Crystal record: AlMnPd6 (P4/mmm)

AlMnPd6 was derived from TaMnNi6 (P4/mmm; itself a constructed crystal) by replacing Ni by Pd, then replacing Ta by Al.

Method
The geometry is from PBEsol (our DFT code, 420 eV cutoff) under symmetry constraints. Values from the hybrid HSE06 (our DFT code) and the machine-learned potential MACE-MPA-0 follow a separate relaxation.

Computing times, on virtual CPUs of a shared AMD EPYC server
Method | k-points | One run
PBEsol (our DFT code) | 7×7×10 | 47 s on 1 CPU
r2SCAN (our DFT code) | 7×7×10 | 53 s on 1 CPU
OFR2 (VASP) | 7×7×10 | not given
HSE06 (our DFT code) | 6×6×8 | 47 s on 12 CPUs
MACE-MPA-0 | n/a | under 1 s on 1 CPU
PBEsol+DMFT (w2dynamics) | 10×8×8 | not given
One run is the wall time to compute the 8-atom cell from scratch, at fixed geometry with those k-points, plus any analysis of its bands, orbitals and charges, which differs between methods. DMFT's k-points and times are for primitive cells, which can have fewer atoms, and one run covers its bands and all the iterations of its loop.

The formation energy's elemental references include antiferromagnetic fcc Mn. HSE06 tends to make a metal's bands too wide and its moments too large, so a GGA is often nearer to measurement. The density of states is a broadened average over interpolated bands, and can be 20% or more from the value at the Fermi level itself. Bulk AlMnPd6 was computed with parallel spins. At its relaxed geometry under PBEsol, the lower of two antiparallel starts ends about 45 meV per magnetic atom higher, and no other order was tried.

Structure
data_AlMnPd6
_symmetry_space_group_name_H-M 'P4/mmm'
_symmetry_Int_Tables_number 123
_cell_length_a 5.448
_cell_length_b 5.448
_cell_length_c 3.84
_cell_angle_alpha 90
_cell_angle_beta 90
_cell_angle_gamma 90
loop_
_atom_site_label
_atom_site_fract_x
_atom_site_fract_y
_atom_site_fract_z
Mn1 0.5 0.5 0
Pd1 0 0.5 0
Pd2 0.2492 0.2492 0.5
Al1 0 0 0

Properties
Property | PBEsol | HSE06 | MACE-MPA-0
Formation energy (eV/atom) | −0.410 | n/a | −0.438
Spin moment per atom (μB) | 0.51 | 0.67 | n/a
Volume per atom (Å³) | 14.24 | n/a | 15.18
Bulk modulus (GPa) | 188 | n/a | 144
Density of states at E_F (states/eV per atom) | 0.85 | 0.48 | n/a
Shear modulus (GPa) | 62 | n/a | 49

It has no band gap in PBEsol, and the states at the Fermi level are mainly Pd d. It has none in HSE06 either. Dynamical mean-field theory (PBEsol+DMFT in w2dynamics; U = 6 eV and J = 0.76 eV on Mn d; U = 5.1 eV and J = 0.7 eV on Pd d) describes the paramagnet at 600 K. Such results depend on U and J. The paramagnet is a metal whose carriers scatter off the localised d electrons of Mn, so no mass enhancement is given. It has unscreened d moments of up to 4.0 μB.

Stability
At 0 K, PBEsol finds no imaginary vibration at the zone centre.